Relaxed structures from a DFT study of these cases:
- a 2-atom Ni cluster on Si(111), with one CH3 on each top Si atom
- a single Ni adatom on Si(111), with one CH3 on each top Si atom
- a 3-atom Ni cluster on Si(111), with one CH3 on each top Si atom
- a 4-atom Ni cluster on Si(111), with one CH3 on each top Si atom
- a 5-atom Ni cluster on Si(111), with one CH3 on each top Si atom
- a 6-atom Ni cluster on Si(111), with one CH3 on each top Si atom

They can include metastable forms and reference structures, such as a clean host or a free molecule. Learned potentials proposed many of the starting structures, and made any amorphous part.

A slab (C9H36Ni6Si54), relaxed in rev-vdW-DF2 with the first 27 atoms held:
105
Lattice="11.531 0 0 -5.7655 9.9861 0 0 0 29.4" pbc="T T F"
H 1.919 1.111 2
H 5.762 1.111 2
H 9.606 1.111 2
H -0.003 4.44 2
H 3.841 4.44 2
H 7.684 4.44 2
H -1.925 7.769 2
H 1.919 7.769 2
H 5.762 7.769 2
Si 1.919 1.111 3.496
Si 5.762 1.111 3.496
Si 9.606 1.111 3.496
Si -0.003 4.44 3.496
Si 3.841 4.44 3.496
Si 7.684 4.44 3.496
Si -1.925 7.769 3.496
Si 1.919 7.769 3.496
Si 5.762 7.769 3.496
Si 3.841 0.002 4.28
Si 7.684 0.002 4.28
Si 11.528 0.002 4.28
Si 1.919 3.33 4.28
Si 5.762 3.33 4.28
Si 9.606 3.33 4.28
Si -0.003 6.659 4.28
Si 3.841 6.659 4.28
Si 7.684 6.659 4.28
Si 7.712 0.036 6.643
Si 5.7 3.29 6.645
Si -1.922 3.353 6.636
Si 3.865 6.65 6.648
Si -3.84 6.65 6.633
Si 0.239 6.783 6.586
Si -1.937 9.973 6.634
Si 0.011 0.011 6.652
Si 1.911 3.33 6.653
Si -1.726 5.679 7.012
Si 3.849 8.876 7.41
Si -0.015 2.241 7.459
Si 3.795 2.178 7.499
Si 7.63 2.248 7.483
Si 1.981 5.522 7.529
Si 5.745 5.48 7.49
Si -3.839 8.855 7.457
Si 0.012 8.945 7.456
Ni 8.003 4.63 8.016
Si -1.823 5.627 9.321
Si 7.541 2.106 9.837
Si -0.024 2.228 9.823
Si 5.556 5.472 9.844
Si -3.894 8.848 9.821
Si -0.362 8.76 9.768
Si 3.772 8.86 9.751
Si 3.775 2.143 9.885
Ni 9.49 3.416 9.888
Si 1.78 5.447 9.916
Ni 7.644 6.509 9.865
Ni -0.162 6.623 10.525
Si 9.562 1.068 10.609
Si 5.661 7.746 10.601
Si 1.826 1.048 10.654
Si 5.679 0.98 10.679
Si 3.706 4.348 10.726
Si 7.462 4.309 10.739
Si 1.962 7.69 10.672
Si -0.133 4.339 11.022
Si -2.153 7.712 11.063
Ni -2.207 5.419 11.439
Ni 0.61 9.047 11.758
C 9.501 1.038 12.52
C 5.646 7.652 12.513
C 1.641 1.007 12.56
C 5.747 1.111 12.634
C 3.922 4.271 12.624
C 7.815 4.523 12.673
C 2.115 7.766 12.659
H 8.569 0.56 12.859
H 0.805 1.64 12.869
H 6.434 1.932 12.882
H 9.522 2.065 12.91
C 0.339 4.115 12.877
H 4.984 4.101 12.855
H 4.889 6.934 12.854
H 6.624 7.293 12.862
C -2.177 8.363 12.876
H -4.328 9.971 12.897
H 10.347 0.489 12.956
H 4.746 1.352 13.014
H 1.356 3.737 13.03
H 2.028 6.727 13.002
H 3.071 8.194 12.981
H 5.441 8.619 12.992
H -2.069 9.448 12.967
H 2.542 1.359 13.082
H 3.351 3.441 13.062
H 7.914 3.533 13.143
H -2.776 5.097 13.052
H 6.987 5.074 13.142
H 3.605 5.2 13.119
H 6.091 0.246 13.264
H 1.332 8.298 13.291
H -0.369 3.441 13.381
H 0.256 5.103 13.354
H -1.356 7.869 13.417
H -3.117 8.067 13.369

A slab (C9H36Ni6Si54), relaxed in PBEsol with the first 27 atoms held:
105
Lattice="11.531 0 0 -5.7655 9.9861 0 0 0 29.4" pbc="T T F"
H 1.919 1.111 2
H 5.762 1.111 2
H 9.606 1.111 2
H -0.003 4.44 2
H 3.841 4.44 2
H 7.684 4.44 2
H -1.925 7.769 2
H 1.919 7.769 2
H 5.762 7.769 2
Si 1.919 1.111 3.496
Si 5.762 1.111 3.496
Si 9.606 1.111 3.496
Si -0.003 4.44 3.496
Si 3.841 4.44 3.496
Si 7.684 4.44 3.496
Si -1.925 7.769 3.496
Si 1.919 7.769 3.496
Si 5.762 7.769 3.496
Si 3.841 0.002 4.28
Si 7.684 0.002 4.28
Si 11.528 0.002 4.28
Si 1.919 3.33 4.28
Si 5.762 3.33 4.28
Si 9.606 3.33 4.28
Si -0.003 6.659 4.28
Si 3.841 6.659 4.28
Si 7.684 6.659 4.28
Si 0.012 0.015 6.648
Si 7.712 0.029 6.617
Si 1.898 3.32 6.626
Si 5.713 3.302 6.64
Si -1.927 3.352 6.631
Si -3.822 6.647 6.631
Si 3.885 6.667 6.617
Si 0.203 6.774 6.589
Si -1.944 9.976 6.625
Si -1.737 5.653 7.107
Si 3.789 2.191 7.448
Si 2.001 5.524 7.429
Si 3.852 8.884 7.396
Si 0.013 8.955 7.426
Si -0.023 2.244 7.459
Si 7.626 2.219 7.458
Si 5.743 5.503 7.459
Si -3.842 8.855 7.452
Ni 7.929 4.571 7.957
Si -2.059 5.48 9.404
Si 3.795 8.857 9.732
Si 7.463 1.998 9.791
Si 3.696 2.135 9.809
Si -0.062 2.262 9.824
Si 1.819 5.489 9.777
Si 5.458 5.486 9.792
Si -3.858 8.823 9.812
Si -0.1 8.823 9.776
Ni 9.378 3.265 9.879
Ni 7.53 6.5 9.894
Ni -0.169 6.561 9.87
Si 1.879 7.744 10.549
Si 1.77 1.038 10.621
Si 9.521 1.047 10.61
Si 7.28 4.211 10.608
Si 5.658 7.734 10.611
Si 5.558 0.979 10.665
Si 3.632 4.329 10.659
Si -0.257 4.448 10.821
Si -2.057 7.571 10.778
Ni -2.5 5.157 11.53
Ni -0.638 6.343 12.313
C 9.493 1.011 12.515
C 1.729 1.064 12.519
C 3.865 4.31 12.542
C 1.911 7.756 12.455
C 5.642 7.775 12.515
C 5.597 1.054 12.562
C 7.508 4.299 12.586
H 4.859 3.881 12.747
C 0.287 4.501 12.695
H 1.385 4.465 12.746
C -1.923 7.947 12.687
H -1.511 8.955 12.839
H 10.081 0.174 12.925
H 0.721 0.801 12.877
H 8.458 0.913 12.881
H 6.02 2.018 12.885
H 9.893 1.959 12.908
H 1.962 2.07 12.899
H 2.577 6.975 12.852
H 6.27 6.961 12.91
H 0.892 7.551 12.874
H 4.623 7.66 12.915
H 2.235 8.73 12.855
H 6.052 8.727 12.888
H 6.214 0.245 12.981
H 2.447 0.35 12.951
H 4.582 0.984 12.984
H 7.563 3.27 12.975
H 6.641 4.825 13.017
H 3.838 5.325 12.967
H 3.128 3.685 13.067
H 8.413 4.826 13.097
H -2.956 7.899 13.068
H -0.139 3.609 13.181
H -0.019 5.325 13.474
H -1.374 7.278 13.481

A slab (C9H36Ni6Si54), relaxed in rev-vdW-DF2 with the first 27 atoms held:
105
Lattice="11.531 0 0 -5.7655 9.9861 0 0 0 29.4" pbc="T T F"
H 1.919 1.111 2
H 5.762 1.111 2
H 9.606 1.111 2
H -0.003 4.44 2
H 3.841 4.44 2
H 7.684 4.44 2
H -1.925 7.769 2
H 1.919 7.769 2
H 5.762 7.769 2
Si 1.919 1.111 3.496
Si 5.762 1.111 3.496
Si 9.606 1.111 3.496
Si -0.003 4.44 3.496
Si 3.841 4.44 3.496
Si 7.684 4.44 3.496
Si -1.925 7.769 3.496
Si 1.919 7.769 3.496
Si 5.762 7.769 3.496
Si 3.841 0.002 4.28
Si 7.684 0.002 4.28
Si 11.528 0.002 4.28
Si 1.919 3.33 4.28
Si 5.762 3.33 4.28
Si 9.606 3.33 4.28
Si -0.003 6.659 4.28
Si 3.841 6.659 4.28
Si 7.684 6.659 4.28
Si 0.01 0.021 6.644
Si 3.836 0 6.636
Si 1.907 3.313 6.635
Si 5.742 3.296 6.641
Si 9.605 3.318 6.643
Si 3.885 6.635 6.638
Si -3.843 6.687 6.643
Si 0.083 6.682 6.633
Si 1.946 9.939 6.625
Si -1.867 5.605 7.302
Si 7.645 2.151 7.4
Si 1.97 5.518 7.436
Si -0.002 8.898 7.432
Si 3.875 8.857 7.414
Si -0.008 2.232 7.476
Si 3.815 2.207 7.455
Si 5.797 5.508 7.462
Si -3.846 8.896 7.468
Ni 8.109 4.236 8.366
Si -1.984 5.523 9.7
Si 7.634 2.131 9.786
Si 3.795 2.198 9.82
Si 1.923 5.512 9.796
Si 5.591 5.567 9.822
Si -3.85 8.896 9.838
Si -0.006 8.934 9.789
Si 3.83 8.885 9.758
Si 0.014 2.236 9.851
Ni -0.07 6.638 9.906
Ni 7.649 6.598 10.208
Ni 9.592 3.319 10.258
Si 5.715 1.113 10.637
Si 1.938 7.779 10.592
Si 9.607 1.046 10.688
Si 1.879 1.103 10.672
Si 3.768 4.399 10.655
Si 5.685 7.801 10.678
Si 7.329 4.268 10.782
Si -1.93 7.783 10.777
Si -0.031 4.488 10.857
Ni -2.538 5.155 11.871
Ni -0.632 6.385 12.317
C 5.681 1.097 12.546
C 1.953 7.769 12.508
C 9.541 0.968 12.605
C 1.806 1.121 12.58
C 3.945 4.337 12.551
C 5.654 7.791 12.596
C -1.897 8.054 12.718
H 4.874 3.803 12.781
C 7.482 4.243 12.816
C 0.383 4.545 12.768
H 0.794 0.848 12.913
H 8.498 0.905 12.947
H 4.647 1.023 12.909
H 1.465 4.625 12.917
H 2.569 6.947 12.9
H 0.927 7.62 12.917
H 2.326 8.714 12.928
H 10.089 0.11 13.018
H 6.259 0.254 12.951
H 2.516 0.413 13.029
H 9.965 1.895 13.021
H 6.098 2.025 12.951
H 2.023 2.123 12.972
H 3.134 3.78 13.034
H 4.004 5.34 12.997
H 6.261 6.951 12.965
H 4.636 7.691 12.998
H -2.946 8.037 13.044
H 6.092 8.716 12.996
H -1.445 9.023 12.953
H 7.546 3.196 13.138
H 0.012 3.607 13.204
H 6.572 4.715 13.207
H 8.33 4.765 13.416
H -0.072 5.313 13.515
H -1.419 7.326 13.493
